Relaxed point defects in PISe2Zn4 (I-42m)

Each is one defect in a periodic cell, named by the atoms that it adds and removes. Nearby atoms may have rearranged, and its site needn't be the most stable one. Unless it was free, the lattice is the bulk crystal's, which may come from another functional.

P in place of one Zn atom (I6P7Se12Zn23, charge +1), relaxed in r2SCAN:
48
Lattice="2.8889 -8.6666 -5.7476 2.8889 8.6666 -5.7476 8.6666 -2.8889 5.7476" pbc="T T T"
P 5.805 0.058 -11.327
Se 5.741 -2.874 -8.674
Se 8.496 -0.052 -8.659
Se 5.701 2.708 -8.62
Zn 4.08 -4.089 -7.275
Zn 7.336 -1.753 -7.201
Zn 4.016 1.549 -7.153
I 6.061 -5.52 -6.109
P 8.724 -2.83 -5.757
I 5.791 5.727 -5.765
I 5.756 -0.038 -5.704
P 2.884 2.898 -5.72
P 4.21 -7.31 -4.348
Zn 7.488 -4.072 -4.289
Zn 7.487 1.641 -4.274
Zn 13.166 -4.096 -4.159
Zn 4.072 -1.696 -4.232
Zn 9.88 -1.617 -4.224
Zn 4.132 4.072 -4.214
Se 8.639 -5.795 -2.922
Se 5.769 -2.927 -2.904
Se 2.885 -0.003 -2.856
Se 5.873 2.887 -2.918
Se 11.488 -2.92 -2.84
Se 8.663 0.008 -2.841
Se 11.569 2.934 -2.8
Zn 6.957 -6.966 -1.583
Zn 4.599 -4.609 -1.553
Zn 4.618 1.224 -1.56
Zn 10.269 -4.612 -1.473
Zn 6.971 -1.254 -1.502
Zn 10.327 1.235 -1.46
Zn 7.013 4.567 -1.498
Zn 10.372 -10.249 -1.431
Zn 1.287 -1.174 -1.411
I 8.634 -8.635 -0.014
P 5.795 -5.794 -0.016
P 11.536 -5.805 0.011
I 8.66 -2.899 0.009
P 5.765 -0.005 -0.015
I 8.677 2.918 0.022
Zn 10.279 -6.986 1.497
Zn 7.002 -4.551 1.5
Zn 4.578 -1.268 1.464
Zn 10.336 -1.231 1.508
Zn 6.989 1.2 1.487
Se 5.832 -2.86 2.925
Se 8.665 -0.001 2.875

P in place of one Zn atom (I6P7Se12Zn23, charge +2, atomic moments summing to 0.7 μB), loosely relaxed in r2SCAN:
48
Lattice="2.8889 -8.6666 -5.7476 2.8889 8.6666 -5.7476 8.6666 -2.8889 5.7476" pbc="T T T"
P 5.782 0.021 -11.349
Se 5.752 -2.916 -8.662
Se 8.462 0.038 -8.696
Se 5.791 2.691 -8.676
Zn 4.09 -4.112 -7.258
Zn 7.293 -1.711 -7.211
Zn 4.031 1.517 -7.192
I 5.924 -5.661 -5.88
P 8.687 -2.83 -5.796
P 2.911 2.891 -5.766
P 2.895 -2.901 -5.743
I 5.749 -0.026 -5.704
P 8.667 2.876 -5.729
P 4.119 -7.412 -4.304
Zn 7.486 -4.047 -4.266
Zn 4.073 -1.686 -4.212
Zn 9.846 -1.617 -4.25
Zn 7.454 1.649 -4.242
Zn 4.138 4.068 -4.249
Zn 13.135 -4.153 -4.138
Se 8.662 -5.766 -2.921
Se 5.79 -2.885 -2.888
Se 11.477 -2.912 -2.873
Se 2.889 0.016 -2.853
Se 8.665 0.013 -2.856
Se 5.823 2.897 -2.887
Zn 10.364 -10.245 -1.452
Zn 6.997 -6.89 -1.547
Zn 10.292 -4.59 -1.469
Zn 4.664 -4.54 -1.511
Zn 7.011 -1.23 -1.482
Zn 4.606 1.216 -1.539
Zn 10.341 1.222 -1.497
Zn 7.009 4.563 -1.504
Zn 1.304 -1.184 -1.442
I 8.624 -8.647 -0.042
I 2.903 -2.924 -0.025
I 8.67 -2.899 0.016
P 5.787 0.014 -0.006
I 8.688 2.913 0.008
Zn 10.242 -6.951 1.434
Zn 4.631 -1.319 1.416
Zn 7.017 -4.55 1.504
Zn 10.354 -1.231 1.481
Zn 7.004 1.2 1.512
Se 8.691 -5.736 2.937
Se 5.831 -2.869 2.925
Se 8.693 -0.01 2.877

Zn in place of one I atom (I5P6Se12Zn25, charge -1), relaxed in r2SCAN:
48
Lattice="2.8889 -8.6666 -5.7476 2.8889 8.6666 -5.7476 8.6666 -2.8889 5.7476" pbc="T T T"
Se 5.732 -2.947 -8.804
Zn 7.09 -1.386 -7.403
Zn 4.396 1.301 -7.396
Zn 4.114 -4.005 -7.269
P 8.411 -2.654 -5.848
Zn 5.749 -0.005 -5.79
P 3.098 2.618 -5.841
I 5.777 -5.712 -5.742
P 3.123 -2.63 -5.711
I 5.763 5.757 -5.748
P 8.444 2.626 -5.648
Zn 13.136 -4.149 -4.369
Zn 4.109 -7.419 -4.315
Zn 9.785 -1.623 -4.337
Zn 4.112 3.983 -4.301
Zn 7.46 -4.003 -4.236
Zn 7.097 1.277 -4.153
Zn 4.46 -1.37 -4.133
Se 5.79 -8.637 -2.963
Se 2.902 -5.736 -2.967
Se 11.461 -2.906 -3.044
Se 11.565 2.844 -2.885
Se 8.619 5.759 -2.874
Se 8.658 -5.726 -2.846
Se 8.716 -0.058 -2.779
Se 2.866 0.025 -2.791
Se 5.748 2.922 -2.801
Se 5.801 -2.956 -2.73
Zn 6.93 -6.988 -1.488
Zn 10.398 -4.51 -1.496
Zn 1.184 -1.229 -1.499
Zn 10.526 1.038 -1.521
Zn 6.822 4.72 -1.496
Zn 4.539 -4.684 -1.442
Zn 7.057 -1.272 -1.418
Zn 4.541 1.254 -1.443
I 8.629 2.861 -0.115
I 8.724 -8.583 -0.03
P 5.804 0.011 0.006
I 8.62 -3 0.117
Zn 10.515 -6.804 1.472
Zn 4.569 -1.225 1.464
Zn 10.388 -1.233 1.478
Zn 6.99 1.262 1.511
Zn 6.805 -4.759 1.559
Se 8.703 0.042 2.856
Zn 7.443 -1.644 4.197
P 8.629 -2.875 5.714

Zn in place of one I atom (I5P6Se12Zn25, charge -3), relaxed in r2SCAN:
48
Lattice="2.8889 -8.6666 -5.7476 2.8889 8.6666 -5.7476 8.6666 -2.8889 5.7476" pbc="T T T"
Se 5.761 -2.929 -8.672
Se 5.805 2.875 -8.558
Zn 4.069 -4.054 -7.329
Zn 6.86 -0.783 -7.06
Zn 4.685 0.789 -7.031
I 5.758 -5.764 -5.817
P 8.335 -2.498 -5.846
I 11.535 0.003 -5.759
P 3.264 2.526 -5.761
P 14.366 -2.869 -5.681
I 5.79 5.765 -5.699
Zn 5.775 0.01 -4.948
Zn 4.008 -1.408 -4.6
Zn 7.55 1.408 -4.523
Zn 13.143 -4.209 -4.262
Zn 7.373 -3.938 -4.339
Zn 4.09 -7.391 -4.237
Zn 9.787 -1.709 -4.246
Zn 4.094 3.985 -4.188
Se 8.644 -5.718 -3.054
Se 5.828 -8.579 -2.932
Se 11.496 -2.958 -2.924
Se 5.711 -2.884 -2.889
Se 2.767 -0.044 -2.776
Se 8.835 0.005 -2.771
Se 11.595 2.831 -2.781
Se 5.867 2.929 -2.836
Se 8.628 5.793 -2.831
Zn 7.026 -6.898 -1.601
Zn 10.293 -4.616 -1.588
Zn 7.014 -1.227 -1.606
Zn 4.587 1.207 -1.603
Zn 4.66 -4.607 -1.522
Zn 10.676 0.893 -1.454
Zn 6.629 4.831 -1.538
Zn 1.163 -1.21 -1.384
P 5.802 -0.013 -0.073
I 8.692 2.852 -0.113
P 11.447 -5.838 -0.045
P 5.902 -5.748 0.023
I 8.676 -2.899 0.016
Zn 7.038 1.255 1.374
Zn 4.59 -1.188 1.473
Zn 10.439 -1.231 1.502
Zn 10.402 -7.039 1.566
Zn 7.032 -4.575 1.599
Se 8.656 -0.01 2.802
Zn 7.44 -1.644 4.257

Zn in place of one I atom (I5P6Se12Zn25, charge -2, atomic moments summing to 0.5 μB), relaxed in r2SCAN:
48
Lattice="2.8889 -8.6666 -5.7476 2.8889 8.6666 -5.7476 8.6666 -2.8889 5.7476" pbc="T T T"
Se 5.737 -2.934 -8.747
Zn 4.092 -4.061 -7.319
Zn 6.748 -1.031 -7.262
Zn 4.73 0.962 -7.245
I 5.782 -5.749 -5.801
P 2.91 -2.863 -5.762
P 8.301 -2.499 -5.839
P 3.267 2.515 -5.813
P 14.396 -2.874 -5.732
P 8.667 2.825 -5.672
I 5.775 5.767 -5.716
Zn 5.804 0.012 -5.175
Zn 4.129 -7.407 -4.289
Zn 13.116 -4.174 -4.325
Zn 7.42 -3.964 -4.297
Zn 4.208 -1.571 -4.324
Zn 9.755 -1.645 -4.276
Zn 4.123 3.973 -4.252
Zn 7.366 1.523 -4.246
Se 8.652 -5.722 -2.959
Se 11.48 -2.915 -2.976
Se 5.787 -8.609 -2.913
Se 2.931 -5.776 -2.886
Se 5.75 -2.934 -2.795
Se 2.847 -0.042 -2.803
Se 11.58 2.832 -2.816
Se 5.828 2.97 -2.775
Se 8.622 5.799 -2.838
Se 8.775 0.012 -2.747
Zn 10.36 -4.567 -1.554
Zn 6.982 -6.939 -1.539
Zn 4.591 -4.635 -1.454
Zn 1.182 -1.218 -1.45
Zn 7.027 -1.237 -1.512
Zn 10.662 0.916 -1.475
Zn 4.58 1.217 -1.538
Zn 6.688 4.881 -1.505
I 8.659 2.865 -0.117
I 8.679 -8.642 -0.03
P 5.797 -0.002 -0.023
I 8.663 -2.942 0.054
Zn 7.033 1.269 1.426
Zn 10.397 -6.978 1.511
Zn 10.458 -1.259 1.46
Zn 4.561 -1.184 1.489
Zn 6.957 -4.616 1.587
Se 8.705 -0.004 2.795
Zn 7.47 -1.644 4.214

Zn in place of one Se atom (I6P6Se11Zn25, charge +2), relaxed in r2SCAN:
48
Lattice="2.8889 -8.6666 -5.7476 2.8889 8.6666 -5.7476 8.6666 -2.8889 5.7476" pbc="T T T"
Zn 5.214 2.279 -9.297
Se 5.765 -2.925 -8.638
Se 8.719 -0.08 -8.587
Zn 4.089 -4.127 -7.274
Zn 7.384 -1.717 -7.243
Zn 3.856 1.441 -7.127
P 8.643 -2.899 -5.768
I 5.744 0.027 -5.796
I 11.49 -0.016 -5.793
I 5.754 5.765 -5.773
I 5.755 -5.782 -5.709
P 2.912 -2.916 -5.734
P 14.358 -2.888 -5.735
P 8.667 2.858 -5.741
Zn 4.493 -7.808 -4.533
Zn 9.806 -1.669 -4.254
Zn 13.196 -4.197 -4.247
Zn 7.472 -4.114 -4.248
Zn 4.043 -1.623 -4.229
Zn 7.384 1.706 -4.244
Zn 4.121 4.071 -4.246
Se 8.645 -5.788 -2.89
Se 11.482 -2.971 -2.917
Se 5.823 -2.787 -2.932
Se 2.856 0.035 -2.866
Se 8.656 0.036 -2.919
Se 5.763 2.891 -2.86
Se 8.689 5.731 -2.864
Se 11.531 2.888 -2.818
Zn 6.962 -6.943 -1.568
Zn 10.275 -4.623 -1.462
Zn 1.202 -1.184 -1.52
Zn 7.038 -1.138 -1.508
Zn 4.559 1.221 -1.497
Zn 10.28 1.194 -1.502
Zn 6.997 4.552 -1.491
Zn 4.953 -4.126 -1.199
I 8.662 -2.898 -0.005
P 5.764 -0.003 -0.004
P 11.534 0.025 -0.008
I 8.649 2.869 -0.009
Zn 10.087 -6.845 1.347
Zn 7.013 -4.58 1.503
Zn 4.64 -1.278 1.507
Zn 10.309 -1.211 1.481
Zn 6.977 1.216 1.486
Se 8.654 0.011 2.859
Zn 7.452 -1.64 4.19

Zn in place of one Se atom (I6P6Se11Zn25, charge +4), relaxed in r2SCAN:
48
Lattice="2.8889 -8.6666 -5.7476 2.8889 8.6666 -5.7476 8.6666 -2.8889 5.7476" pbc="T T T"
Se 5.861 -3.015 -8.523
Se 8.747 -0.058 -8.529
Zn 4.086 -4.139 -7.21
Zn 7.443 -1.693 -7.192
Zn 3.754 1.253 -6.857
P 2.99 -2.769 -5.752
I 5.842 0.049 -5.768
P 8.708 -2.884 -5.738
P 2.925 2.962 -5.716
P 2.906 8.594 -5.719
I 5.741 -5.739 -5.647
Zn 12.704 -1.896 -4.736
Zn 4.616 -7.824 -4.542
Zn 13.392 -4.508 -4.287
Zn 7.469 -4.043 -4.231
Zn 9.682 -1.61 -4.162
Zn 4.11 -1.527 -4.194
Zn 7.413 1.752 -4.218
Zn 4.219 4.043 -4.188
Se 8.641 -5.757 -2.909
Se 11.563 -2.934 -2.925
Se 5.829 -2.746 -2.91
Se 8.651 0.093 -2.855
Se 2.901 0.116 -2.847
Se 5.826 2.899 -2.796
Se 11.482 2.96 -2.797
Se 8.687 5.763 -2.842
Zn 6.847 -6.79 -1.671
Zn 1.321 -1.224 -1.637
Zn 7.016 -1.105 -1.487
Zn 10.324 1.179 -1.481
Zn 10.149 -4.672 -1.393
Zn 4.591 1.277 -1.433
Zn 7.041 4.546 -1.449
Zn 4.954 -4.033 -1.141
I 8.647 -8.517 0.041
P 5.775 -5.751 0.02
I 2.848 -2.835 0.013
I 8.687 -2.833 -0.002
P 5.768 0.017 0.035
I 8.685 2.848 0.035
Zn 10.002 -6.463 1.239
Zn 7.003 -4.498 1.485
Zn 4.636 -1.229 1.544
Zn 10.34 -1.137 1.508
Zn 6.982 1.212 1.522
Se 8.677 0.036 2.891
Zn 7.611 -1.772 4.012

Zn in place of one Se atom (I6P6Se11Zn25, charge -2), relaxed in r2SCAN:
48
Lattice="2.8889 -8.6666 -5.7476 2.8889 8.6666 -5.7476 8.6666 -2.8889 5.7476" pbc="T T T"
Se 5.695 -2.916 -8.624
Se 8.796 -0.191 -8.614
Zn 5.703 2.53 -8.609
Zn 7.389 -1.715 -7.267
Zn 4.063 -4.117 -7.174
I 5.727 0.046 -5.88
I 5.83 -5.827 -5.814
P 8.663 -2.922 -5.813
P 2.936 -8.655 -5.695
I 11.564 0.035 -5.69
I 5.706 5.784 -5.674
P 2.836 -2.982 -5.62
Zn 9.897 -1.665 -4.356
Zn 4.189 -1.613 -4.372
Zn 7.414 1.725 -4.41
Zn 7.496 -4.152 -4.296
Zn 4.045 4.093 -4.295
Zn 13.177 -4.039 -4.219
Zn 4.215 -7.528 -4.071
Zn 2.238 -3.877 -3.484
Se 5.921 -2.77 -2.988
Se 8.692 0.076 -2.996
Se 8.59 -5.86 -2.868
Se 11.354 -3.038 -2.869
Se 2.865 -0.043 -2.891
Se 5.757 2.856 -2.931
Se 8.715 5.714 -2.878
Zn 4.431 -4.536 -2.062
Zn 12.433 -1.048 -1.783
Zn 7.084 -1.139 -1.583
Zn 6.981 4.534 -1.571
Zn 6.888 -7.077 -1.488
Zn 1.105 -1.242 -1.515
Zn 4.551 1.184 -1.536
Zn 10.352 1.261 -1.529
Zn 10.289 -10.345 -1.383
Zn 10.278 -4.729 -1.439
P 5.595 -5.665 -0.234
I 8.649 -2.904 -0.02
P 5.798 -0.041 -0.046
P 11.419 -0.037 0.029
I 8.612 2.876 0
Zn 6.897 -4.611 1.351
Zn 4.625 -1.334 1.445
Zn 6.953 1.174 1.51
Zn 10.254 -1.231 1.568
Se 8.61 -5.755 2.807
Se 8.593 -0.017 2.939

Zn in place of one Se atom (I6P6Se11Zn25, charge -4), loosely relaxed in r2SCAN:
48
Lattice="2.8889 -8.6666 -5.7476 2.8889 8.6666 -5.7476 8.6666 -2.8889 5.7476" pbc="T T T"
Zn 4.892 -0.109 -9.469
Zn 5.287 2.337 -9.022
Se 8.775 -0.216 -8.689
Se 5.666 -2.616 -8.614
Zn 4.053 -3.986 -7.313
Zn 7.444 -1.7 -7.234
Zn 4.698 2.427 -6.784
I 5.828 -5.711 -5.953
I 11.436 -0.09 -5.942
P 8.575 2.858 -5.827
I 5.77 5.718 -5.792
P 8.653 -2.921 -5.749
I 5.779 -0.107 -5.6
P 2.826 2.999 -5.578
Zn 7.381 -4.085 -4.251
Zn 4.121 -1.826 -4.277
Zn 7.473 1.65 -4.255
Zn 9.854 -1.706 -4.241
Zn 3.981 4.369 -4.161
Zn 4.282 -7.414 -4.128
Se 11.508 2.777 -2.991
Se 8.564 -5.85 -2.947
Se 2.903 -0.078 -2.923
Se 8.644 0.002 -2.857
Se 5.751 2.929 -2.915
Se 8.689 5.708 -2.892
Se 5.699 -3.045 -2.836
Se 11.324 -2.765 -2.698
Zn 4.237 -5.63 -1.969
Zn 6.876 -7.082 -1.562
Zn 10.262 -4.593 -1.618
Zn 1.106 -1.328 -1.619
Zn 6.908 -1.294 -1.634
Zn 4.547 1.216 -1.575
Zn 10.349 1.205 -1.489
Zn 7.011 4.513 -1.475
P 0.168 0.022 -0.082
P 5.762 -0.041 -0.084
P 11.426 -5.78 -0.045
I 8.682 2.942 0.025
I 8.594 -2.901 0.061
Zn 4.591 -1.371 1.382
Zn 6.986 1.235 1.378
Zn 10.447 -7.241 1.469
Zn 6.92 -4.68 1.47
Zn 10.331 -1.251 1.558
Se 8.621 0.041 2.834
Zn 7.526 -1.715 4.23

Zn in place of one Se atom (I6P6Se11Zn25, charge +1, atomic moments summing to 0.5 μB), relaxed in r2SCAN:
48
Lattice="2.8889 -8.6666 -5.7476 2.8889 8.6666 -5.7476 8.6666 -2.8889 5.7476" pbc="T T T"
Zn 5.425 2.67 -8.825
Se 5.756 -2.924 -8.682
Se 8.687 -0.072 -8.586
Zn 4.072 -4.086 -7.298
Zn 7.393 -1.754 -7.275
Zn 4.055 1.4 -7.183
P 8.644 -2.921 -5.775
I 5.727 5.765 -5.791
I 5.685 -5.795 -5.7
I 5.798 -0.068 -5.713
P 8.645 2.833 -5.736
Zn 4.307 -7.768 -4.41
Zn 13.144 -4.159 -4.261
Zn 7.438 -4.133 -4.273
Zn 9.838 -1.652 -4.305
Zn 4.032 -1.626 -4.259
Zn 4.088 4.043 -4.268
Zn 7.379 1.674 -4.222
Se 8.613 -5.798 -2.904
Se 11.455 -2.95 -2.937
Se 5.793 -2.815 -2.925
Se 2.837 0.019 -2.874
Se 8.672 0.021 -2.912
Se 5.743 2.88 -2.858
Se 8.667 5.744 -2.883
Zn 1.142 -1.197 -1.556
Zn 6.984 -6.986 -1.527
Zn 10.243 -4.558 -1.535
Zn 7.021 -1.146 -1.523
Zn 4.517 1.217 -1.497
Zn 10.373 1.177 -1.542
Zn 7 4.538 -1.502
Zn 4.915 -4.162 -1.201
P 11.554 -5.71 -0.077
P 11.581 -0.061 -0.054
I 8.633 -8.65 -0.029
I 8.62 -2.888 -0.013
P 5.744 -0.004 -0.014
I 8.66 2.827 -0.041
P 11.45 5.753 -0.021
Zn 10.389 -6.919 1.441
Zn 7.002 -4.593 1.498
Zn 4.586 -1.27 1.488
Zn 10.31 -1.215 1.464
Zn 6.972 1.208 1.481
Se 8.671 -5.793 2.846
Se 8.647 0.005 2.85
Zn 7.409 -1.617 4.224

Zn in place of one Se atom (I6P6Se11Zn25, charge +3, atomic moments summing to 0.5 μB), relaxed in r2SCAN:
48
Lattice="2.8889 -8.6666 -5.7476 2.8889 8.6666 -5.7476 8.6666 -2.8889 5.7476" pbc="T T T"
Se 5.787 -2.969 -8.604
Se 8.736 -0.066 -8.545
Zn 4.082 -4.152 -7.254
Zn 7.398 -1.716 -7.233
Zn 3.858 1.378 -7.065
P 8.649 -2.903 -5.758
I 5.79 0.024 -5.789
P 2.905 2.928 -5.767
I 5.746 5.8 -5.755
I 5.739 -5.775 -5.677
P 14.364 -2.914 -5.708
P 2.968 -2.843 -5.748
P 8.679 2.879 -5.721
Zn 4.532 -7.798 -4.505
Zn 13.222 -4.36 -4.278
Zn 9.765 -1.637 -4.255
Zn 7.467 -4.095 -4.226
Zn 4.08 -1.575 -4.207
Zn 7.393 1.717 -4.232
Zn 4.155 4.055 -4.228
Zn 13.432 -1.393 -4.004
Se 11.513 -2.962 -2.966
Se 8.668 -5.774 -2.883
Se 5.828 -2.77 -2.916
Se 2.878 0.083 -2.864
Se 8.664 0.052 -2.905
Se 8.672 5.765 -2.852
Se 5.787 2.899 -2.84
Se 11.499 2.962 -2.777
Zn 6.935 -6.878 -1.597
Zn 1.288 -1.168 -1.543
Zn 7.036 -1.124 -1.501
Zn 4.577 1.248 -1.475
Zn 10.291 1.191 -1.495
Zn 7.002 4.558 -1.482
Zn 10.248 -4.612 -1.429
Zn 4.966 -4.087 -1.164
I 8.67 -2.869 -0.005
P 5.772 0.011 0.008
I 8.642 2.852 -0.008
I 8.69 -8.636 0.051
Zn 9.986 -6.552 1.25
Zn 6.993 -4.526 1.515
Zn 4.628 -1.235 1.519
Zn 10.32 -1.182 1.464
Zn 6.985 1.211 1.504
Se 8.664 0.004 2.868
Zn 7.48 -1.677 4.145

Zn in place of one Se atom (I6P6Se11Zn25, charge -1, atomic moments summing to 0.5 μB), relaxed in r2SCAN:
48
Lattice="2.8889 -8.6666 -5.7476 2.8889 8.6666 -5.7476 8.6666 -2.8889 5.7476" pbc="T T T"
Se 5.708 -2.934 -8.654
Se 8.734 -0.146 -8.615
Zn 5.749 2.552 -8.547
Zn 3.884 1.576 -7.41
Zn 7.404 -1.755 -7.289
Zn 4.102 -4.131 -7.188
P 8.651 -2.942 -5.799
I 5.752 0.002 -5.843
I 5.763 -5.835 -5.716
P 2.877 -2.952 -5.666
I 11.559 0.048 -5.694
I 5.691 5.838 -5.669
Zn 9.878 -1.651 -4.367
Zn 7.402 1.737 -4.392
Zn 7.476 -4.145 -4.259
Zn 13.143 -4.117 -4.263
Zn 4.188 -1.614 -4.336
Zn 4.056 4.065 -4.295
Zn 4.099 -7.66 -4.154
Zn 2.336 -3.831 -3.567
Se 8.691 0.081 -3.004
Se 8.601 -5.848 -2.855
Se 11.364 -3.055 -2.905
Se 5.903 -2.758 -2.939
Se 2.868 -0.018 -2.892
Se 5.744 2.857 -2.914
Se 8.695 5.715 -2.897
Zn 4.328 -4.331 -1.844
Zn 1.105 -1.229 -1.563
Zn 7.076 -1.101 -1.568
Zn 10.392 1.222 -1.581
Zn 6.987 4.528 -1.555
Zn 6.894 -7.05 -1.495
Zn 4.525 1.208 -1.497
Zn 10.255 -10.301 -1.431
Zn 10.252 -4.693 -1.422
P 5.574 -5.661 -0.237
I 8.643 -2.888 -0.019
P 11.494 -0.057 -0.034
P 5.793 -0.009 -0.026
I 8.647 2.829 -0.045
P 11.506 5.746 -0.013
Zn 6.912 -4.608 1.34
Zn 4.621 -1.287 1.47
Zn 10.286 -1.211 1.526
Zn 6.976 1.206 1.506
Se 8.669 -5.792 2.768
Se 8.62 -0.004 2.914

Zn in place of one Se atom (I6P6Se11Zn25, charge -3, atomic moments summing to 0.5 μB), loosely relaxed in r2SCAN:
48
Lattice="2.8889 -8.6666 -5.7476 2.8889 8.6666 -5.7476 8.6666 -2.8889 5.7476" pbc="T T T"
Zn 5.214 2.621 -9.113
Se 5.729 -2.794 -8.571
Zn 4.027 -4.078 -7.249
Zn 7.474 -1.657 -7.234
Zn 4.602 2.287 -6.852
I 5.822 -5.751 -5.885
P 8.558 2.856 -5.827
I 5.771 5.721 -5.784
P 3.013 -8.575 -5.728
P 8.677 -2.897 -5.742
I 5.803 -0.112 -5.612
P 2.813 2.945 -5.591
Zn 9.95 -1.689 -4.267
Zn 7.39 -4.039 -4.239
Zn 13.274 -3.886 -4.195
Zn 4.137 -1.813 -4.232
Zn 7.539 1.601 -4.235
Zn 4.072 4.242 -4.195
Zn 4.2 -7.306 -4.056
Se 5.843 -8.812 -2.956
Se 8.628 -5.766 -2.925
Se 2.887 -0.056 -2.888
Se 5.797 2.885 -2.903
Se 11.453 2.932 -2.923
Se 8.666 5.743 -2.882
Se 5.715 -3.019 -2.814
Se 11.624 -2.711 -2.831
Se 8.717 -0.041 -2.839
Zn 4.11 -5.791 -1.845
Zn 10.397 -4.46 -1.665
Zn 6.889 -7.002 -1.605
Zn 6.94 -1.294 -1.609
Zn 4.561 1.205 -1.551
Zn 1.173 -1.259 -1.49
Zn 10.421 1.198 -1.519
Zn 6.984 4.535 -1.496
I 8.538 -8.681 -0.206
P 11.462 -5.699 -0.068
P 5.785 -0.038 -0.061
I 8.641 -2.909 0.007
I 8.686 2.932 0.03
Zn 10.275 -6.97 1.443
Zn 6.875 -4.606 1.437
Zn 4.561 -1.325 1.399
Zn 6.945 1.227 1.455
Zn 10.296 -1.26 1.569
Se 8.599 0.002 2.871
Zn 7.449 -1.702 4.281

Zn in place of one P atom (I6P5Se12Zn25, charge +1), relaxed in r2SCAN:
48
Lattice="2.8889 -8.6666 -5.7476 2.8889 8.6666 -5.7476 8.6666 -2.8889 5.7476" pbc="T T T"
Zn 6.783 0.958 -9.482
Zn 4.801 -1.013 -9.442
Se 5.724 2.922 -8.555
Se 5.849 -2.946 -8.461
Se 8.723 -0.112 -8.518
Zn 4.121 -4.188 -7.171
Zn 4.092 1.729 -7.151
Zn 7.515 -1.739 -7.098
I 11.725 -0.255 -5.823
P 8.613 2.847 -5.808
I 5.784 -0.01 -5.721
P 2.907 3.028 -5.746
I 5.574 -5.997 -5.645
P 8.7 -2.986 -5.637
Zn 4.11 -1.711 -4.276
Zn 4.17 4.194 -4.252
Zn 7.396 -4.19 -4.201
Zn 9.911 -1.668 -4.218
Zn 7.437 1.678 -4.237
Se 2.925 0.071 -3.002
Se 5.764 -2.887 -2.87
Se 8.688 0.032 -2.884
Se 5.793 2.93 -2.87
Se 8.663 -5.822 -2.848
Se 11.532 -2.839 -2.728
Zn 7.028 -7.047 -1.475
Zn 10.312 -4.593 -1.469
Zn 4.533 -4.509 -1.496
Zn 6.993 -1.178 -1.547
Zn 4.518 1.307 -1.501
Zn 10.307 1.294 -1.495
Zn 7.029 4.536 -1.449
I 2.687 -2.664 -0.11
P 5.797 0.078 -0.06
P 11.542 -5.818 0.001
I 8.651 -2.869 -0.02
Zn 11.532 5.754 -0.01
I 8.895 3.116 0.078
Zn 10.295 -7.094 1.408
Zn 6.937 -4.581 1.389
Zn 4.522 -1.18 1.365
Zn 10.366 -1.138 1.41
Zn 7.018 1.295 1.438
Se 8.603 -5.823 2.717
Se 5.685 -2.924 2.725
Se 8.699 0.052 2.779
Zn 9.65 -3.883 3.694
Zn 7.63 -1.899 3.719

Zn in place of one P atom (I6P5Se12Zn25, charge +3), relaxed in r2SCAN:
48
Lattice="2.8889 -8.6666 -5.7476 2.8889 8.6666 -5.7476 8.6666 -2.8889 5.7476" pbc="T T T"
Se 5.828 -2.931 -8.572
Se 8.715 -0.083 -8.577
Se 5.706 2.937 -8.587
Zn 4.109 -4.115 -7.177
Zn 7.417 -1.657 -7.152
Zn 4.118 1.646 -7.18
I 11.606 -0.103 -5.759
P 8.645 2.87 -5.765
I 5.688 5.841 -5.756
I 5.728 -5.849 -5.724
P 2.888 -2.857 -5.748
P 8.635 -2.922 -5.72
I 5.783 0.014 -5.742
Zn 4.161 -1.674 -4.277
Zn 7.439 -4.105 -4.187
Zn 9.802 -1.659 -4.245
Zn 7.445 1.679 -4.237
Zn 4.107 4.054 -4.241
Zn 4.401 -7.162 -3.839
Zn 12.906 -4.415 -3.847
Se 8.67 -5.788 -2.865
Se 5.765 -2.878 -2.859
Se 8.663 0.023 -2.882
Se 2.945 0.068 -2.914
Se 11.498 2.844 -2.932
Se 5.786 2.905 -2.871
Se 8.6 5.718 -2.944
Se 11.503 -2.826 -2.836
Zn 1.52 -1.51 -1.919
Zn 7.033 -6.985 -1.482
Zn 10.284 -4.555 -1.466
Zn 4.579 -4.521 -1.491
Zn 7.005 -1.207 -1.529
Zn 4.627 1.244 -1.488
Zn 10.326 1.177 -1.502
Zn 6.946 4.562 -1.48
I 8.651 -2.885 -0.005
Zn 0.007 0.012 -0.014
P 5.83 0.02 -0.013
P 11.553 0.011 -0.005
I 8.728 2.959 -0.018
Zn 10.329 -7.008 1.421
Zn 7.011 -4.543 1.401
Zn 4.561 -1.202 1.406
Zn 10.322 -1.25 1.419
Zn 6.997 1.272 1.483
Se 8.734 0.037 2.838
Zn 7.148 -1.393 3.83

Zn in place of one P atom (I6P5Se12Zn25, charge -1), relaxed in r2SCAN:
48
Lattice="2.8889 -8.6666 -5.7476 2.8889 8.6666 -5.7476 8.6666 -2.8889 5.7476" pbc="T T T"
Se 5.768 -2.989 -8.485
Se 8.745 -0.202 -8.541
Zn 4.143 1.766 -7.275
Zn 7.468 -1.792 -7.151
Zn 4.059 -4.189 -7.143
Zn 13.808 -3.002 -5.803
I 11.602 -0.101 -5.779
P 8.615 2.811 -5.844
I 5.78 -5.797 -5.696
P 8.719 -2.958 -5.668
I 5.77 -0.054 -5.746
Zn 4.202 -8.328 -4.443
Zn 4.105 -1.764 -4.264
Zn 7.451 1.634 -4.275
Zn 4.13 4.166 -4.297
Zn 7.428 -4.16 -4.224
Zn 9.919 -1.663 -4.224
Zn 13.291 -3.979 -3.772
Se 2.891 -5.942 -3.034
Se 2.995 0.139 -3.022
Se 8.641 -5.842 -2.859
Se 5.74 -2.949 -2.859
Se 8.645 -0.005 -2.876
Se 5.821 2.954 -2.931
Se 11.425 -2.873 -2.658
Zn 4.418 -4.694 -1.579
Zn 4.603 1.348 -1.566
Zn 10.342 1.298 -1.571
Zn 7.02 -7.103 -1.487
Zn 6.931 -1.214 -1.55
Zn 7.042 4.572 -1.494
Zn 10.236 -4.608 -1.403
Zn 1.474 -0.043 -1.183
I 2.767 -2.886 -0.176
P 5.709 0.022 -0.068
P 11.566 0.089 -0.062
I 8.591 -2.87 0.022
I 8.672 2.92 0.031
P 11.461 -5.852 0.06
Zn 4.459 -1.316 1.31
Zn 6.974 -4.732 1.441
Zn 10.347 -1.143 1.383
Zn 6.965 1.249 1.397
Zn 10.236 -7.037 1.619
Se 5.648 -2.988 2.626
Se 8.662 0.047 2.76
Se 8.636 -5.694 2.904
Zn 7.526 -1.891 3.716
